Relaxed point defects in BaZrO3 (I4/mcm)

Each is one defect in a periodic cell, named by the atoms that it adds and removes. Nearby atoms may have rearranged, and its site needn't be the most stable one. Unless it was free, the lattice is the bulk crystal's, which may come from another functional.

One O vacancy (Ba12O35Zr12, charge +2), loosely relaxed in r2SCAN:
59
Lattice="2.9727 -8.9182 -4.206 8.9182 -2.9727 4.206 -2.9727 -8.9182 4.206" pbc="T T T"
Ba 2.96 -11.986 -2.111
O 1.536 -10.378 -0.167
O 4.429 -10.346 -0.23
O 1.507 -7.497 -0.186
O 4.41 -7.451 -0.168
Zr 2.969 -14.888 0.021
O 1.47 -13.394 0
O 4.427 -13.363 -0.031
O 7.398 -13.391 0
Zr 5.918 -11.876 -0.034
O 7.448 -10.424 -0.006
Zr 8.941 -8.935 0.032
O 7.422 -7.461 0.006
Zr 0.014 -5.968 -0.008
Zr 5.942 -5.958 -0.011
O 1.503 -4.478 -0.001
Zr 2.953 -2.949 0.007
O 1.467 -16.413 0.16
O 10.465 -10.431 0.22
Zr 2.979 -8.92 0.181
O 1.428 -1.456 0.183
O 6 -17.879 2.131
Ba 3.061 -17.83 2.108
Ba 5.942 -14.867 2.105
O 8.868 -14.914 2.101
Ba 0.003 -14.771 2.1
O 3.016 -14.817 2.105
Ba 2.953 -11.937 2.13
Ba 8.831 -11.9 2.086
O -0.007 -11.814 2.099
O 5.892 -11.846 2.072
Ba 0.009 -8.92 2.105
O 2.969 -8.928 2.114
Ba 6.002 -8.9 2.145
O 8.856 -8.873 2.113
O 0.003 -6.028 2.104
Ba 8.905 -6.002 2.057
Ba 2.976 -5.898 2.149
O 5.939 -5.945 2.102
O 3.033 -3.028 2.092
Ba 5.884 -3.003 2.06
Zr 5.926 -11.888 4.138
O 7.424 -16.33 4.235
Zr 8.92 -14.843 4.183
O 1.498 -13.35 4.185
O 4.469 -13.397 4.209
O 7.439 -13.345 4.188
O 1.468 -10.377 4.217
O 4.434 -10.43 4.21
O 7.41 -10.397 4.199
O 4.488 -7.456 4.196
O 1.517 -7.424 4.224
O 7.451 -7.426 4.216
Zr 5.948 -5.935 4.217
Zr 2.987 -8.923 4.269
O 7.443 -4.407 4.369
O 5.952 -11.883 6.299
Ba 5.969 -8.862 6.277
Zr 5.935 -11.893 8.238

One Ba vacancy (Ba11O36Zr12, charge -2), loosely relaxed in r2SCAN:
59
Lattice="2.9727 -8.9182 -4.206 8.9182 -2.9727 4.206 -2.9727 -8.9182 4.206" pbc="T T T"
Ba 2.972 -11.894 -2.107
O 2.972 -9.026 -2.107
O 1.579 -16.437 -0.075
O 1.509 -13.356 -0.098
Zr 0.014 -17.794 0.031
Zr 2.929 -14.864 0.015
O 7.399 -13.412 -0.02
O 4.435 -13.347 -0.027
Zr 0.01 -11.929 0.026
Zr 5.942 -11.885 -0.017
O 1.526 -10.441 -0.004
O 4.484 -10.378 0.011
O 7.455 -10.425 -0.018
Zr 2.964 -8.879 -0.036
O 7.392 -7.472 -0.006
Zr 0.045 -5.949 -0.026
O 1.447 -1.526 -0.009
O 1.394 -7.525 0.067
O 4.478 -7.454 0.095
O 1.467 -4.441 0.088
Ba 2.976 -17.835 2.094
O 5.92 -17.816 2.098
O 3.093 -14.859 2.092
Ba 5.94 -14.867 2.103
O 8.915 -14.832 2.095
Ba 2.955 -11.892 2.086
O 5.944 -11.887 2.095
Ba 8.932 -11.892 2.11
O 0.007 -11.776 2.096
O 2.969 -8.954 2.1
Ba -0.002 -8.922 2.102
Ba 5.956 -8.914 2.091
O 8.805 -8.921 2.103
O 0.001 -5.952 2.097
Ba 2.954 -5.944 2.089
O 5.977 -5.946 2.098
Ba 5.942 -2.973 2.104
O 2.973 -2.944 2.094
O 7.41 -19.346 4.098
O 7.344 -16.253 4.128
Zr 5.994 -17.829 4.24
Zr 2.929 -14.867 4.163
O 4.523 -13.435 4.215
O 7.495 -13.317 4.172
Zr -0.007 -11.933 4.165
Zr 5.956 -11.898 4.209
O 4.406 -10.457 4.217
O 1.428 -10.347 4.224
O 7.375 -10.348 4.228
Zr 2.957 -8.919 4.201
O 4.504 -7.476 4.196
O 1.546 -7.369 4.168
O 7.461 -7.404 4.222
Zr 5.96 -5.945 4.201
O 7.408 -4.429 4.188
O 1.585 -13.278 4.271
Ba 5.951 -14.864 6.304
O 5.953 -11.919 6.304
Ba 5.969 -8.918 6.314

One Zr vacancy (Ba12O36Zr11, charge -4), loosely relaxed in r2SCAN:
59
Lattice="2.9727 -8.9182 -4.206 8.9182 -2.9727 4.206 -2.9727 -8.9182 4.206" pbc="T T T"
Ba 5.704 -8.925 -2.269
Ba 2.969 -11.681 -2.243
O 2.944 -8.889 -1.934
O 1.69 -4.672 -0.052
O 1.722 -16.319 -0.023
Zr 2.988 -14.81 -0.026
O 7.254 -13.559 0.03
O 1.334 -13.493 0.024
O 4.322 -13.164 -0.001
Zr 5.958 -11.873 -0.025
O 1.63 -10.568 0.014
O 7.553 -10.543 0.006
O 4.605 -10.248 -0.004
Zr 2.938 -8.911 0.034
Zr 8.875 -8.865 0.006
O 7.176 -7.606 -0.025
O 4.274 -7.241 0.024
Zr 0.011 -5.945 -0.006
Zr 5.946 -5.945 0
Zr 3.017 -3.025 -0.006
O 1.523 -1.734 0.034
O 1.3 -7.593 0.087
Ba -0.006 -15.082 1.926
Ba 9.13 -11.872 1.951
O 5.919 -17.76 2.102
Ba 5.947 -14.859 2.107
O 8.891 -14.944 2.125
O 3 -14.819 2.102
O 0.038 -11.875 2.092
Ba 2.978 -11.884 2.102
O 5.896 -11.875 2.056
Ba 5.94 -8.922 2.102
O 8.881 -8.933 2.114
O 5.918 -5.989 2.104
O 0.028 -5.865 2.082
Ba 2.971 -5.949 2.099
O 3.002 -3.048 2.105
O 3.021 -8.933 2.151
Ba -0.209 -8.936 2.253
Ba 8.925 -5.724 2.281
O 7.618 -13.215 4.117
O 7.396 -19.074 4.173
Zr 8.909 -14.862 4.213
O 4.644 -13.566 4.181
O 1.744 -13.203 4.231
Zr 5.982 -11.896 4.173
O 4.314 -10.559 4.21
O 1.366 -10.265 4.202
O 7.289 -10.239 4.19
Zr 2.961 -8.934 4.231
O 4.598 -7.644 4.207
O 7.584 -7.315 4.182
O 1.665 -7.249 4.178
Zr 5.932 -5.996 4.232
O 7.198 -4.489 4.229
O 7.23 -16.136 4.258
O 5.976 -11.919 6.14
Ba 3.217 -11.884 6.477
Ba 5.952 -9.13 6.45

One Zr vacancy (Ba12O36Zr11, charge -3, atomic moments summing to 0.9 μB), loosely relaxed in r2SCAN:
59
Lattice="2.9727 -8.9182 -4.206 8.9182 -2.9727 4.206 -2.9727 -8.9182 4.206" pbc="T T T"
Ba 5.731 -8.928 -2.258
Ba 2.973 -11.704 -2.237
O 2.95 -8.897 -1.951
O 1.704 -16.328 -0.025
Zr 2.99 -14.812 -0.02
O 1.344 -13.491 0.028
O 7.266 -13.546 0.032
O 4.327 -13.187 -0.005
Zr 5.96 -11.876 -0.025
O 1.624 -10.558 0.007
O 7.545 -10.538 0.005
O 4.597 -10.26 -0.012
Zr 2.943 -8.909 0.038
Zr 8.875 -8.866 0.008
O 7.195 -7.595 -0.019
O 4.287 -7.254 0.019
Zr 0.009 -5.944 -0.002
Zr 5.946 -5.944 0
O 1.679 -4.656 -0.049
O 1.523 -1.723 0.027
O 1.317 -7.583 0.077
Ba -0.01 -15.05 1.943
Ba 9.102 -11.878 1.968
O 5.917 -17.769 2.1
Ba 5.949 -14.862 2.106
O 8.9 -14.938 2.119
O 2.998 -14.827 2.103
O 0.043 -11.869 2.092
Ba 2.986 -11.885 2.104
O 5.901 -11.862 2.067
O 3.018 -8.947 2.139
Ba 5.935 -8.925 2.105
O 8.876 -8.939 2.114
O 5.922 -5.981 2.104
O 0.02 -5.871 2.087
Ba 2.971 -5.945 2.1
O 3.001 -3.038 2.107
Ba -0.181 -8.931 2.237
Ba 8.929 -5.757 2.265
O 7.602 -13.224 4.129
O 7.396 -19.084 4.18
Zr 8.91 -14.864 4.208
O 4.634 -13.554 4.189
O 1.724 -13.212 4.226
Zr 0.045 -11.942 4.198
Zr 5.976 -11.898 4.167
O 4.322 -10.548 4.218
O 1.374 -10.27 4.202
O 7.296 -10.251 4.199
Zr 2.959 -8.932 4.232
O 4.591 -7.622 4.21
O 1.653 -7.262 4.174
O 7.575 -7.317 4.178
Zr 5.929 -5.997 4.227
O 7.214 -4.481 4.231
O 7.24 -16.151 4.255
O 5.97 -11.911 6.156
Ba 5.945 -9.103 6.442
Ba 3.189 -11.88 6.464

One interstitial Ba atom (Ba13O36Zr12, charge +2), loosely relaxed in r2SCAN:
61
Lattice="2.9727 -8.9182 -4.206 8.9182 -2.9727 4.206 -2.9727 -8.9182 4.206" pbc="T T T"
Ba 2.94 -11.946 -2.125
O 2.994 -8.972 -2.116
Ba 3.029 -5.945 -1.82
O 4.524 -13.426 -0.125
Zr 5.945 -11.909 -0.063
O 1.431 -10.351 -0.118
O 7.382 -10.36 -0.071
O 7.395 -7.469 -0.052
Zr 0.083 -5.937 -0.072
Zr 3.088 -14.843 0.028
O 7.493 -13.31 -0.025
Zr 0.014 -11.794 0.029
O 4.446 -10.419 -0.005
Zr 2.947 -8.951 -0.043
Zr 8.85 -8.918 -0.006
O 1.539 -7.382 -0.019
O 4.465 -7.429 -0.03
O 1.544 -4.49 -0.026
O 1.436 -1.545 -0.041
Zr 0.01 -0.101 0.015
O 1.603 -16.455 0.197
O 1.602 -13.268 0.179
O 10.296 -10.518 0.152
Ba 5.908 -8.914 1.747
O 5.935 -11.982 2.033
O 2.86 -8.959 2.042
O 5.941 -5.863 2.039
Ba 2.946 -17.843 2.071
O 6.204 -17.814 2.056
O 8.914 -15.093 2.057
Ba 6.021 -14.917 2.064
O 3.086 -14.834 2.089
Ba 2.977 -11.894 2.058
Ba 8.914 -11.863 2.055
O 0.028 -11.77 2.096
Ba -0.06 -8.862 2.06
O 8.918 -8.922 2.063
O -0.236 -5.949 2.071
Ba 3.013 -5.93 2.065
O 2.973 -2.98 2.063
Ba 8.938 -17.837 3.428
O 4.357 -7.32 3.917
O 4.348 -10.513 3.953
O 7.543 -10.51 3.973
O 7.551 -7.31 3.969
O 1.508 -13.356 4.13
Zr 5.95 -11.983 4.101
Zr 2.871 -8.924 4.104
Zr 5.946 -5.836 4.114
Zr 3.011 -14.824 4.174
O 4.521 -13.417 4.227
O 7.435 -13.379 4.16
Zr 0.017 -11.862 4.189
O 1.49 -7.428 4.165
O 7.44 -4.459 4.178
O 1.438 -10.348 4.277
O 7.34 -16.244 4.381
Ba 5.932 -8.9 4.901
Ba 5.962 -14.876 6.276
Ba 3.02 -11.829 6.268
O 5.96 -11.663 6.278

One interstitial Zr atom (Ba12O36Zr13, charge +4), loosely relaxed in r2SCAN:
61
Lattice="2.9727 -8.9182 -4.206 8.9182 -2.9727 4.206 -2.9727 -8.9182 4.206" pbc="T T T"
Ba 2.983 -11.953 -2.057
O 3.027 -8.851 -2.085
Ba 5.867 -8.903 -2.081
Ba 2.988 -5.978 -1.922
O 1.453 -10.459 -0.292
O 7.469 -10.356 -0.257
O 1.41 -4.474 -0.109
O 7.45 -13.362 0.034
Zr 5.969 -11.877 -0.027
O 4.436 -10.413 -0.018
Zr 2.91 -8.962 -0.03
O 1.337 -7.479 -0.032
Zr 2.95 -3.007 0.036
O 1.461 -1.566 0.011
O 1.673 -16.514 0.127
Zr 3.125 -14.83 0.09
O 4.524 -13.363 0.126
O 1.559 -13.33 0.133
Zr 0.024 -11.877 0.108
O 10.386 -10.483 0.08
O 4.42 -7.413 0.077
Zr 0.038 -0.128 0.061
Ba 5.994 -8.942 1.689
O 6.624 -17.707 1.845
O 8.744 -15.594 1.781
O 2.672 -9.066 2.042
Ba 2.943 -5.917 2.036
O 6.123 -5.732 2.035
O 2.969 -14.875 2.122
Ba 6.025 -14.875 2.114
Ba 2.998 -11.907 2.07
Ba 8.939 -11.846 2.074
O 0.065 -11.728 2.094
O 6.118 -11.722 2.083
O 8.802 -9.036 2.059
Ba -0.108 -8.899 2.084
O 0.03 -5.872 2.142
O 2.886 -3.096 2.096
Ba 9.153 -18.023 3.061
O 4.47 -7.465 3.606
O 4.525 -10.233 3.998
O 7.238 -7.545 3.96
O 4.52 -16.338 4.096
O 4.438 -13.256 4.08
O 7.476 -13.319 4.122
Zr 2.754 -8.968 4.061
Zr 5.97 -5.752 4.062
Zr 5.997 -17.838 4.225
Zr 2.988 -14.817 4.17
O 1.446 -13.397 4.152
Zr 5.948 -11.903 4.159
Zr 8.896 -8.911 4.222
O 1.601 -7.364 4.301
O 7.48 -16.362 4.388
O 1.447 -10.412 4.409
O 7.471 -4.523 4.44
O 7.111 -10.1 4.525
Zr 5.576 -8.572 4.735
Ba 5.969 -14.874 6.279
O 5.888 -11.95 6.333
Ba 3.028 -11.809 6.256

One interstitial Zr atom (Ba12O36Zr13, charge +3, atomic moments summing to 0.8 μB), loosely relaxed in r2SCAN:
61
Lattice="2.9727 -8.9182 -4.206 8.9182 -2.9727 4.206 -2.9727 -8.9182 4.206" pbc="T T T"
Ba 2.986 -11.937 -2.062
O 3.029 -8.851 -2.088
Ba 5.886 -8.901 -2.095
Ba 2.962 -5.976 -1.927
O 1.459 -10.455 -0.287
O 7.47 -10.353 -0.248
O 1.41 -4.469 -0.109
O 7.464 -13.346 0.015
Zr 5.982 -11.869 -0.026
O 4.443 -10.404 -0.018
Zr 2.914 -8.946 -0.028
O 1.338 -7.471 -0.034
Zr 2.966 -2.984 0.024
O 1.456 -1.566 0.014
O 1.664 -16.517 0.126
Zr 3.135 -14.83 0.099
O 4.535 -13.363 0.127
O 1.576 -13.316 0.14
Zr 0.025 -11.88 0.077
O 10.39 -10.492 0.067
O 4.424 -7.412 0.079
Zr 0.025 -0.125 0.061
Ba 6.011 -8.921 1.725
O 8.728 -15.531 1.838
O 6.56 -17.718 1.919
O 2.677 -9.065 2.029
Ba 2.935 -5.905 2.015
O 6.12 -5.718 2.03
O 2.959 -14.879 2.124
Ba 6.029 -14.868 2.114
Ba 3.006 -11.895 2.082
Ba 8.944 -11.846 2.077
O 0.059 -11.728 2.081
O 6.126 -11.733 2.074
O 8.814 -9.038 2.054
Ba -0.077 -8.9 2.096
O 0.038 -5.868 2.146
O 2.889 -3.085 2.09
Ba 9.201 -18.011 3.028
O 4.421 -7.389 3.616
O 4.486 -10.343 3.983
O 7.239 -7.536 3.956
O 4.519 -16.346 4.098
O 1.452 -13.391 4.142
O 4.461 -13.302 4.066
O 7.479 -13.34 4.106
Zr 2.824 -8.929 4.059
Zr 5.962 -5.798 4.073
Zr 6.012 -17.835 4.2
Zr 2.993 -14.818 4.178
Zr 5.95 -11.902 4.167
Zr 8.859 -8.899 4.224
O 1.566 -7.378 4.3
O 7.494 -16.374 4.406
O 1.454 -10.399 4.384
O 7.468 -4.533 4.439
O 7.126 -10.146 4.494
Zr 5.474 -8.613 4.794
Ba 5.965 -14.883 6.281
O 5.892 -11.978 6.333
Ba 3.021 -11.812 6.25

O in place of one Ba atom (Ba11O37Zr12, charge -2), loosely relaxed in r2SCAN:
60
Lattice="2.9727 -8.9182 -4.206 8.9182 -2.9727 4.206 -2.9727 -8.9182 4.206" pbc="T T T"
Zr 2.985 -8.879 -4.166
Ba 2.986 -11.869 -2.172
O 2.949 -9.008 -2.095
Ba 5.92 -8.956 -2.067
O 1.665 -16.598 -0.04
Zr 2.92 -14.919 0.025
O 4.537 -13.471 -0.047
O 1.911 -12.957 0.047
Zr 5.908 -11.92 -0.004
O 4.418 -10.443 0.005
O 7.429 -10.443 -0.003
O 1.396 -10.337 -0.037
Zr 2.921 -8.915 -0.021
Zr 8.943 -8.915 0.042
O 7.325 -7.516 0.044
Zr 0.022 -5.966 -0.015
Zr 5.866 -5.985 -0.036
Zr 2.943 -3.038 -0.037
O 1.407 -1.588 0.018
O 7.44 -13.393 0.077
O 4.447 -7.48 0.115
O 1.449 -4.47 0.12
O 0.858 -14 0.199
O 1.409 -7.482 0.174
O 5.877 -17.801 2.106
O 8.961 -14.999 2.134
O 3.091 -14.891 2.1
Ba 5.906 -14.877 2.098
O 5.888 -11.883 2.119
Ba 8.918 -11.906 2.098
O -0.013 -11.78 2.102
Ba -0.017 -8.965 2.1
O 2.97 -9.013 2.123
O 8.811 -8.988 2.12
Ba 5.928 -8.939 2.073
Ba 2.94 -5.965 2.089
Ba 8.886 -5.956 2.107
O -0.153 -5.899 2.137
O 5.929 -5.93 2.116
O 2.986 -2.978 2.106
Ba 5.918 -2.991 2.136
Ba 2.984 -11.862 2.209
O 7.42 -19.333 4.074
O 7.466 -13.357 4.14
O 1.502 -7.401 4.141
O 7.176 -16.169 4.174
Zr 8.865 -14.913 4.244
O 4.489 -13.451 4.217
Zr 5.936 -11.931 4.225
O 1.42 -10.379 4.234
O 7.372 -10.393 4.233
Zr 2.928 -8.93 4.215
O 4.468 -7.481 4.196
O 7.442 -7.423 4.156
Zr 5.942 -5.96 4.211
O 7.398 -4.454 4.235
O 1.559 -13.306 4.269
O 4.396 -10.467 4.276
Ba 5.905 -8.974 6.209
O 5.957 -11.97 6.315

O in place of one Ba atom (Ba11O37Zr12, charge -4), loosely relaxed in r2SCAN:
60
Lattice="2.9727 -8.9182 -4.206 8.9182 -2.9727 4.206 -2.9727 -8.9182 4.206" pbc="T T T"
Ba 3.009 -11.911 -2.193
O 2.929 -9.052 -2.126
Ba 5.937 -8.946 -2.128
O 1.521 -13.347 -0.18
O 1.482 -16.393 -0.129
Zr 5.936 -11.9 -0.115
O 10.329 -10.479 -0.068
Zr 2.945 -8.875 -0.074
Zr 2.883 -14.885 0.047
O 4.456 -13.427 -0.047
O 7.428 -13.379 -0.046
Zr -0.002 -11.95 0.013
O 1.467 -10.42 -0.015
O 4.444 -10.384 -0.009
O 7.412 -10.423 -0.014
Zr 8.921 -8.895 0.024
O 1.38 -7.54 0.046
O 4.45 -7.467 0.033
Zr 0.022 -5.977 -0.024
O 1.441 -4.473 0.048
Zr 0.022 -0.017 0.004
O 4.393 -4.544 1.04
O 3.211 -15.091 2.027
Ba 3.071 -11.79 1.962
O -0.247 -11.67 2.01
Ba 5.95 -8.867 2.003
O 5.889 -17.906 2.066
Ba 5.895 -14.897 2.128
O 8.897 -14.81 2.067
O 5.905 -11.903 2.051
Ba 8.905 -11.932 2.071
Ba -0.044 -8.991 2.119
O 2.966 -8.951 2.073
O 8.776 -8.922 2.101
O 6.092 -6.144 2.119
O 0.003 -6.008 2.087
O 2.818 -2.824 2.083
Ba 2.824 -6.082 2.193
O 1.445 -13.424 2.918
O 7.39 -16.338 4.042
Zr 2.669 -14.674 4.078
O 7.366 -13.4 4.071
Zr 0.191 -12.219 4.062
Zr 5.924 -11.911 4.149
O 1.543 -10.563 4.134
O 1.417 -7.554 4.129
O 4.463 -16.388 4.162
O 4.334 -13.335 4.161
O -1.527 -10.401 4.159
O 4.485 -10.38 4.167
O 7.405 -10.44 4.196
Zr 2.931 -8.978 4.189
O 4.395 -7.445 4.219
Zr 5.931 -5.978 4.15
O 7.42 -4.496 4.159
O 7.401 -7.496 4.308
Ba 5.918 -14.877 6.273
O 5.91 -11.933 6.257
Ba 5.945 -8.929 6.309
Ba 3.033 -11.852 6.358

O in place of one Ba atom (Ba11O37Zr12, charge -3, atomic moments summing to 0.9 μB), loosely relaxed in r2SCAN:
60
Lattice="2.9727 -8.9182 -4.206 8.9182 -2.9727 4.206 -2.9727 -8.9182 4.206" pbc="T T T"
Ba 2.975 -11.913 -2.159
O 2.939 -9.063 -2.132
O 1.493 -16.404 -0.124
O 4.47 -13.437 -0.054
O 7.439 -13.373 -0.085
O 1.528 -13.337 -0.102
Zr 5.931 -11.902 -0.1
O 10.327 -10.486 -0.075
Zr 2.946 -8.888 -0.072
Zr 2.896 -14.889 0.031
O 1.454 -10.411 -0.018
O 4.42 -10.423 0.003
O 7.399 -10.406 -0.026
Zr 8.931 -8.905 0.019
O 4.489 -7.514 0.041
Zr 0.016 -0.008 0.005
O 1.403 -7.516 0.052
O 1.398 -4.431 0.055
O 4.413 -4.516 0.877
O 3.2 -15.048 2.039
O 5.909 -11.913 2.049
Ba 3.042 -11.816 1.984
O -0.207 -11.678 2.028
Ba 5.941 -8.907 2.034
Ba 2.965 -17.866 2.074
O 5.891 -17.896 2.069
Ba 5.918 -14.895 2.088
O 8.906 -14.826 2.064
Ba 8.912 -11.924 2.07
Ba -0.041 -8.962 2.086
O 2.96 -8.959 2.074
O 8.773 -8.917 2.091
O 6.077 -6.132 2.095
O -0.012 -5.987 2.088
O 2.821 -2.837 2.075
Ba 2.842 -6.065 2.156
O 1.364 -13.501 3.089
O 7.383 -16.331 4.05
Zr 2.797 -14.801 4.111
O 7.366 -13.406 4.078
Zr 0.06 -12.08 4.1
O 1.528 -10.539 4.141
O 1.427 -7.533 4.121
Zr 5.936 -5.977 4.148
O 7.438 -4.508 4.147
O 4.457 -16.358 4.16
Zr 8.908 -14.911 4.213
O 4.351 -13.345 4.16
Zr 5.929 -11.911 4.156
O -1.491 -10.413 4.162
O 4.479 -10.387 4.171
O 7.413 -10.444 4.189
Zr 2.937 -8.966 4.184
Zr 8.935 -8.947 4.172
O 4.395 -7.435 4.202
O 7.382 -7.505 4.284
Ba 5.916 -14.876 6.272
O 5.914 -11.939 6.263
Ba 3.034 -11.849 6.339
Ba 5.949 -8.932 6.305

O in place of one Zr atom (Ba12O37Zr11, charge -2), loosely relaxed in r2SCAN:
60
Lattice="2.9727 -8.9182 -4.206 8.9182 -2.9727 4.206 -2.9727 -8.9182 4.206" pbc="T T T"
Ba 2.905 -11.702 -2.23
O 3.014 -8.955 -1.921
Zr 5.922 -11.862 -0.059
Zr 3.001 -14.81 -0.012
O 7.206 -13.523 -0.049
O 1.399 -13.426 -0.011
O 4.333 -13.147 0.026
O 1.557 -10.487 0.033
O 7.505 -10.523 0.027
Zr 2.979 -8.912 0.025
Zr 8.879 -8.93 -0.007
O 4.344 -7.268 0.037
Zr -0.002 -5.929 0.014
Zr 5.943 -5.938 0.02
O 1.539 -4.475 -0.014
O 1.725 -16.267 0.065
O 4.583 -10.263 0.124
O 1.406 -7.479 0.056
O 7.267 -7.49 0.054
Ba 0.003 -15.137 1.885
Ba 2.8 -17.792 1.984
Ba 9.092 -11.873 2.025
O 5.811 -17.759 2.121
O 8.812 -14.968 2.149
Ba 5.939 -14.881 2.103
O 0.064 -11.933 2.107
Ba 2.967 -11.874 2.073
O 5.931 -11.896 2.126
Ba 5.932 -8.908 2.128
O 8.87 -8.931 2.132
Ba 0.052 -8.846 2.145
Ba 2.96 -5.954 2.095
O 5.903 -5.964 2.128
Ba 8.903 -6.045 2.096
O 0.056 -5.878 2.095
O 2.818 -2.837 2.058
O 3.034 -14.737 2.155
O 2.988 -8.951 2.184
Ba 6.158 -3.005 2.32
O -1.543 -10.339 3.883
O 7.389 -19.123 4.126
Zr 5.99 -11.914 4.122
Zr 8.911 -14.873 4.213
O 7.538 -13.278 4.199
Zr 0.076 -11.955 4.162
O 1.318 -10.277 4.202
O 7.506 -7.362 4.196
O 1.657 -7.267 4.195
Zr 5.888 -5.995 4.236
O 7.287 -16.222 4.269
O 4.592 -13.454 4.345
O 1.6 -13.212 4.313
O 7.33 -10.314 4.274
Zr 2.964 -8.942 4.261
O 4.544 -7.641 4.255
O 4.373 -10.56 4.361
O 7.081 -4.477 4.399
O 6.287 -11.856 6.369
Ba 5.968 -9.03 6.436
O 6.131 -12.61 7.628

O in place of one Zr atom (Ba12O37Zr11, charge -4), loosely relaxed in r2SCAN:
60
Lattice="2.9727 -8.9182 -4.206 8.9182 -2.9727 4.206 -2.9727 -8.9182 4.206" pbc="T T T"
Ba 2.942 -11.652 -2.24
Ba 5.712 -8.932 -2.239
O 2.868 -8.852 -1.878
O 4.537 -10.325 -0.054
Zr 2.961 -14.852 -0.007
Zr 0 -11.875 0.043
Zr 5.924 -11.88 0.038
Zr 8.884 -8.897 0.033
Zr -0.011 -5.986 0.031
O 1.601 -4.602 0.039
Zr 2.984 -3.032 0.038
O 1.697 -16.305 0.098
O 1.406 -13.427 0.146
O 4.393 -13.259 0.079
O 1.557 -10.493 0.094
O 7.476 -10.466 0.094
Zr 2.958 -8.914 0.074
O 4.365 -7.343 0.084
O 1.561 -1.691 0.109
O 7.302 -13.475 0.158
O 1.387 -7.528 0.272
O 7.319 -7.474 0.271
Ba 0.004 -15.103 1.932
Ba 9.076 -11.87 2.022
O 5.736 -17.665 2.145
O 3.064 -14.971 2.141
Ba 5.92 -14.848 2.122
O -0.027 -11.861 2.135
O 5.822 -11.797 2.13
O 9.084 -8.953 2.143
Ba 5.932 -8.92 2.143
Ba 2.984 -5.941 2.125
O 5.836 -5.853 2.148
O -0.1 -5.825 2.111
O 8.947 -14.956 2.173
Ba 2.973 -11.923 2.152
O 3.094 -9.056 2.21
Ba 8.972 -6.023 2.238
O 3.063 -3.097 2.166
Ba 0.019 -8.98 2.304
Ba 6.001 -2.957 2.293
O 4.534 -13.488 4.049
O 7.388 -10.293 3.982
O 7.369 -19.1 4.061
O 7.503 -7.382 4.13
O 1.61 -7.325 4.067
O 7.314 -16.201 4.231
Zr 2.99 -14.858 4.219
O 1.63 -13.311 4.16
O 7.532 -13.268 4.158
Zr 5.964 -11.891 4.22
Zr 5.945 -5.943 4.234
O 1.447 -10.364 4.271
Zr 2.971 -8.936 4.283
O 4.523 -7.563 4.29
O 4.387 -10.484 4.425
O 7.214 -4.499 4.355
O 5.556 -12.449 6.229
O 6.496 -11.35 6.172
Ba 5.914 -8.878 6.451

O in place of one Zr atom (Ba12O37Zr11, charge -1, atomic moments summing to 0.9 μB), loosely relaxed in r2SCAN:
60
Lattice="2.9727 -8.9182 -4.206 8.9182 -2.9727 4.206 -2.9727 -8.9182 4.206" pbc="T T T"
Ba 2.917 -11.77 -2.182
O 2.997 -9.002 -1.946
Zr 5.941 -11.858 -0.072
O 1.681 -16.26 0.027
Zr 3.005 -14.813 -0.017
O 1.442 -13.367 -0.003
O 7.32 -13.434 -0.049
O 4.415 -13.231 -0.019
Zr 2.981 -8.918 0.006
Zr 8.897 -8.928 -0.011
O 1.453 -7.433 0.047
O 7.332 -7.438 0.031
O 4.395 -7.33 -0.022
Zr 5.954 -5.957 0.009
O 1.455 -4.386 0.032
O 7.45 -10.453 0.078
O 1.5 -10.429 0.095
O 4.527 -10.332 0.13
Ba -0.001 -15.129 1.893
Ba 9.178 -11.903 1.929
Ba 2.837 -17.781 2.011
Ba 2.966 -11.884 2.047
O 5.791 -17.824 2.119
Ba 5.952 -14.898 2.079
O 8.879 -14.83 2.134
O 3.035 -14.738 2.138
O -0.027 -11.926 2.127
O 5.919 -11.925 2.122
Ba 0.063 -8.868 2.085
Ba 5.947 -8.904 2.111
O 8.901 -8.902 2.132
Ba 2.965 -5.979 2.11
O 5.846 -6.03 2.109
Ba 8.876 -6.026 2.098
O 0.04 -5.897 2.097
O 2.868 -2.81 2.059
O 3.015 -8.914 2.185
Ba 6.104 -2.996 2.26
O -2.614 -9.272 3.709
O -1.686 -10.276 3.939
O 7.361 -19.181 4.135
Zr 5.98 -11.913 4.077
O 7.347 -16.266 4.191
Zr 8.9 -14.858 4.215
Zr 0.092 -11.986 4.174
O 1.317 -10.301 4.155
Zr 8.912 -8.913 4.212
O 7.417 -7.457 4.22
O 1.601 -7.318 4.205
Zr 5.911 -5.99 4.215
O 7.278 -4.582 4.162
O 1.547 -13.277 4.283
O 7.457 -13.318 4.273
O 7.37 -10.387 4.312
Zr 2.958 -8.942 4.256
O 4.479 -7.557 4.312
O 4.529 -13.399 4.37
O 4.416 -10.511 4.364
Ba 5.958 -9.009 6.421
O 6.133 -12.034 6.55
